Relaxed structures from a DFT study of these cases:
- solid Cu(tfac)2; molecular crystal, 1 formula unit per primitive cell
- gaseous Cu(tfac)2; 1 formula unit per primitive cell

They can include metastable forms, forms that only their symmetry keeps from distorting, and reference structures, such as a clean host or a free molecule. Many lattices were held, and may come from another functional.

The crystal (CuC10H8O4F6, net moment 1 μB), relaxed in rev-vdW-DF2 with the lattice free:
{"group": "P-1", "cell": {"a": 4.704, "b": 8.027, "c": 8.645, "alpha": 91.93, "beta": 101.29, "gamma": 106.74}, "sites": [["C", "2i", 0.0254, 0.6098, 0.7509], ["C", "2i", 0.0543, 0.8721, 0.3356], ["C", "2i", 0.0709, 0.4467, 0.7541], ["C", "2i", 0.1264, 0.7024, 0.3461], ["C", "2i", 0.2438, 0.7612, 0.8693], ["Cu", "1h", 0.5, 0.5, 0.5], ["F", "2i", 0.0854, 0.8365, 0.9512], ["F", "2i", 0.4067, 0.888, 0.7934], ["F", "2i", 0.4459, 0.7097, 0.9784], ["H", "2i", 0.02, 0.1056, 0.7885], ["H", "2i", 0.1372, 0.1357, 0.6059], ["H", "2i", 0.25, 0.9817, 0.3948], ["H", "2i", 0.2602, 0.4298, 0.8405], ["O", "2i", 0.1806, 0.3425, 0.3404], ["O", "2i", 0.3627, 0.7008, 0.4482]]}

A free molecule (10 C, 1 Cu, 6 F, 8 H and 4 O atoms, net moment 1 μB), relaxed in rev-vdW-DF2:
29
pbc="F F F"
H 0.148 2.916 -3.228
H -0.145 -2.897 3.245
H 3.111 1.114 -3.065
H 2.497 2.764 -3.412
H 3.318 2.391 -1.859
H -3.143 -1.121 3.007
H -2.494 -2.74 3.435
H -3.295 -2.453 1.854
F -3.24 1.577 -2.898
F -3.033 3.174 -1.405
F -2.142 3.412 -3.397
F 3.256 -1.555 2.869
F 3.017 -3.198 1.432
F 2.149 -3.362 3.442
O 1.432 0.738 -1.054
O -1.434 -0.757 1.036
O -1.351 1.018 -0.925
O 1.35 -1.023 0.921
C 0.121 2.183 -2.425
C -0.12 -2.176 2.433
C 1.335 1.607 -1.987
C -1.336 -1.614 1.981
C -1.106 1.846 -1.867
C 1.106 -1.839 1.872
C 2.635 2.007 -2.632
C -2.636 -2.018 2.622
C -2.386 2.513 -2.402
C 2.388 -2.498 2.415
Cu -0.001 -0.007 -0.006

A free molecule (10 C, 1 Cu, 6 F, 8 H and 4 O atoms, net moment 1 μB), relaxed in rev-vdW-DF2:
29
pbc="F F F"
H 0.157 2.905 -3.238
H -0.157 -2.905 3.238
H 3.184 1.181 -2.947
H 2.505 2.784 -3.391
H 3.281 2.518 -1.795
H -3.184 -1.181 2.947
H -2.505 -2.784 3.391
H -3.281 -2.518 1.795
F -3.009 3.19 -1.482
F -2.134 3.32 -3.492
F -3.251 1.527 -2.898
F 3.251 -1.527 2.898
F 3.009 -3.19 1.482
F 2.134 -3.32 3.492
O 1.44 0.774 -1.017
O -1.44 -0.774 1.017
O -1.351 0.992 -0.954
O 1.351 -0.992 0.954
C 0.128 2.178 -2.43
C -0.128 -2.178 2.43
C 1.344 1.634 -1.959
C -1.344 -1.634 1.959
C -1.103 1.819 -1.895
C 1.103 -1.819 1.895
C 2.648 2.067 -2.574
C -2.648 -2.067 2.574
C -2.381 2.472 -2.453
C 2.381 -2.472 2.453
Cu 0 0 0
